Relaxed structures from a DFT study of interstitial N at the Σ3 (111)[1-10] symmetric tilt grain boundary in CsCl-type NiAl

They can include metastable forms and reference structures, such as a clean host or a free molecule. Learned potentials proposed many of the starting structures, and made any amorphous part.

A bicrystal and its third vector (Al64NNi64), relaxed in r2SCAN:
129
Lattice="8.0999 0 0 4.05 7.0148 0 0 0 27.1723" pbc="T T T"
Al 1.013 0.594 0
Al 5.07 0.594 0
Al 3.042 4.097 0
Al 7.092 4.093 0
Ni 5.069 2.929 1.183
Ni 9.114 2.929 1.183
Ni 7.092 6.438 1.179
Ni 11.142 6.437 1.182
Al 3.042 1.76 1.755
Al 7.092 1.759 1.765
Al 5.066 5.267 1.752
Al 9.117 5.267 1.752
Ni 1.016 0.589 2.58
Ni 5.067 0.589 2.58
Ni 3.042 4.098 2.58
Ni 7.092 4.101 2.577
Al 5.067 2.925 3.525
Al 9.116 2.925 3.525
Al 7.092 6.436 3.52
Al 11.142 6.433 3.527
Ni 3.042 1.755 4.284
Ni 7.092 1.752 4.301
Ni 5.07 5.263 4.279
Ni 9.114 5.263 4.279
Al 1.017 0.586 5.113
Al 5.067 0.586 5.113
Al 3.042 4.096 5.113
Al 7.092 4.094 5.107
Ni 5.075 2.923 5.979
Ni 9.109 2.922 5.978
Ni 7.092 6.432 5.968
Ni 11.142 6.438 5.987
Al 3.042 1.761 6.763
Al 7.092 1.753 6.802
Al 5.066 5.263 6.77
Al 9.119 5.263 6.77
Ni 1.025 0.585 7.589
Ni 5.059 0.585 7.589
Ni 3.042 4.105 7.589
Ni 7.092 4.093 7.572
Al 7.092 6.422 8.438
Al 5.072 2.92 8.45
Al 9.112 2.92 8.45
Al 11.142 6.442 8.461
Ni 3.042 1.736 9.224
Ni 7.092 1.76 9.341
Ni 5.066 5.261 9.251
Ni 9.118 5.261 9.251
Al 1.022 0.584 10.043
Al 5.063 0.584 10.043
Al 3.042 4.092 10.035
Al 7.092 4.085 10.029
Ni 5.056 2.919 10.977
Ni 9.129 2.919 10.977
Ni 7.092 6.389 10.968
Ni 11.143 6.46 11.015
Al 3.043 1.727 11.735
Al 5.028 5.261 11.767
Al 9.157 5.262 11.766
Al 7.093 1.758 11.888
Ni 1.049 0.551 12.389
Ni 5.036 0.552 12.389
Ni 3.043 4.053 12.393
Ni 7.093 4.254 12.371
Al 5.016 2.82 13.586
N 7.094 2.795 13.586
Al 9.167 2.82 13.586
Al 11.142 6.371 13.586
Al 7.093 6.498 13.586
Ni 1.049 0.551 14.783
Ni 5.036 0.552 14.783
Ni 3.042 4.053 14.779
Ni 7.093 4.255 14.802
Al 7.093 1.758 15.284
Al 3.043 1.727 15.437
Al 5.028 5.261 15.405
Al 9.157 5.262 15.406
Ni 5.056 2.919 16.196
Ni 9.129 2.919 16.196
Ni 7.092 6.389 16.204
Ni 11.143 6.46 16.158
Al 1.022 0.584 17.129
Al 5.063 0.584 17.129
Al 3.042 4.092 17.137
Al 7.092 4.085 17.143
Ni 7.092 1.76 17.831
Ni 3.042 1.736 17.949
Ni 5.066 5.261 17.921
Ni 9.118 5.261 17.921
Al 5.072 2.92 18.722
Al 9.112 2.92 18.722
Al 7.092 6.422 18.734
Al 11.142 6.442 18.711
Ni 1.025 0.585 19.583
Ni 5.059 0.585 19.583
Ni 3.042 4.105 19.583
Ni 7.092 4.093 19.6
Al 3.042 1.761 20.41
Al 7.092 1.753 20.37
Al 5.065 5.263 20.402
Al 9.119 5.263 20.402
Ni 5.075 2.923 21.194
Ni 9.109 2.923 21.194
Ni 7.092 6.432 21.204
Ni 11.142 6.438 21.186
Al 1.017 0.586 22.06
Al 5.067 0.586 22.06
Al 3.042 4.096 22.06
Al 7.092 4.094 22.066
Ni 3.042 1.756 22.888
Ni 7.092 1.752 22.871
Ni 5.07 5.263 22.893
Ni 9.114 5.263 22.894
Al 5.067 2.925 23.647
Al 9.116 2.925 23.647
Al 11.142 6.433 23.645
Al 7.092 6.436 23.652
Ni 1.016 0.589 24.593
Ni 5.067 0.589 24.593
Ni 3.042 4.098 24.592
Ni 7.092 4.101 24.595
Al 3.042 1.76 25.417
Al 7.092 1.759 25.407
Al 5.066 5.267 25.42
Al 9.117 5.267 25.42
Ni 5.069 2.929 25.989
Ni 9.114 2.929 25.989
Ni 7.092 6.438 25.993
Ni 11.142 6.437 25.991

A bicrystal and its third vector (Al32NNi32), relaxed in r2SCAN:
65
Lattice="4.05 0 0 0 7.0148 0 -0.0003 0.0002 27.1856" pbc="T T T"
Al 1.016 0.616 0
Al 3.041 4.113 0.001
Ni 1.016 2.948 1.185
Ni 3.04 6.458 1.18
Al 1.016 5.286 1.748
Al 3.041 1.778 1.763
Ni 1.016 0.607 2.582
Ni 3.041 4.12 2.58
Al 1.016 2.936 3.527
Al 3.04 6.45 3.523
Ni 3.041 1.761 4.299
Ni 1.015 5.272 4.269
Al 1.016 0.594 5.116
Al 3.04 4.104 5.108
Ni 1.015 2.926 5.978
Ni 3.04 6.442 5.973
Al 3.04 1.764 6.789
Al 1.015 5.271 6.762
Ni 1.015 0.593 7.6
Ni 3.04 4.112 7.571
Al 1.015 2.925 8.447
Al 3.04 6.435 8.445
Ni 1.015 5.268 9.238
Ni 3.04 1.743 9.296
Al 3.04 4.08 10.021
Al 1.015 0.583 10.052
Ni 1.015 2.904 10.963
Ni 3.04 6.4 10.99
Al 1.015 5.24 11.736
Al 3.04 1.729 11.849
Ni 1.015 0.492 12.389
Ni 3.04 4.2 12.371
Al 1.016 2.707 13.593
N 3.041 2.743 13.593
Al 3.04 6.422 13.593
Ni 1.015 0.492 14.797
Ni 3.04 4.2 14.816
Al 3.04 1.729 15.337
Al 1.015 5.24 15.451
Ni 1.015 2.904 16.224
Ni 3.04 6.4 16.196
Al 1.015 0.583 17.134
Al 3.04 4.08 17.166
Ni 3.04 1.742 17.891
Ni 1.015 5.268 17.949
Al 1.015 2.925 18.74
Al 3.04 6.435 18.741
Ni 1.015 0.593 19.586
Ni 3.04 4.112 19.616
Al 3.04 1.764 20.398
Al 1.015 5.271 20.425
Ni 1.016 2.926 21.209
Ni 3.04 6.442 21.213
Al 1.015 0.594 22.07
Al 3.04 4.104 22.079
Ni 3.041 1.761 22.888
Ni 1.015 5.273 22.917
Al 1.015 2.936 23.66
Al 3.04 6.45 23.664
Ni 1.015 0.607 24.605
Ni 3.04 4.121 24.607
Al 3.04 1.778 25.424
Al 1.015 5.286 25.439
Ni 1.015 2.948 26.001
Ni 3.04 6.458 26.007

A bicrystal and its third vector (Al16NNi16), relaxed in r2SCAN:
{"group": "Pm", "cell": {"a": 4.05, "b": 27.231, "c": 4.05, "beta": 120.0}, "sites": [["Al", "1a", 0.6442, 0, 0.7873], ["Al", "1b", 0.3394, 0.5, 0.1768], ["Al", "2c", 0.0031, 0.251, 0.5047], ["Al", "2c", 0.0057, 0.4355, 0.5094], ["Al", "2c", 0.3324, 0.1314, 0.1636], ["Al", "2c", 0.3365, 0.3121, 0.1713], ["Al", "2c", 0.668, 0.1897, 0.8346], ["Al", "2c", 0.6706, 0.3706, 0.8393], ["Al", "2c", 0.9987, 0.0655, 0.4963], ["N", "1a", 0.136, 0, 0.7709], ["Ni", "2c", 0.0025, 0.3426, 0.5029], ["Ni", "2c", 0.3376, 0.2212, 0.1738], ["Ni", "2c", 0.3391, 0.4051, 0.1761], ["Ni", "2c", 0.3395, 0.046, 0.1781], ["Ni", "2c", 0.6612, 0.0969, 0.8213], ["Ni", "2c", 0.6696, 0.2805, 0.8376], ["Ni", "2c", 0.6728, 0.4566, 0.8435], ["Ni", "2c", 0.9995, 0.1594, 0.4978]]}
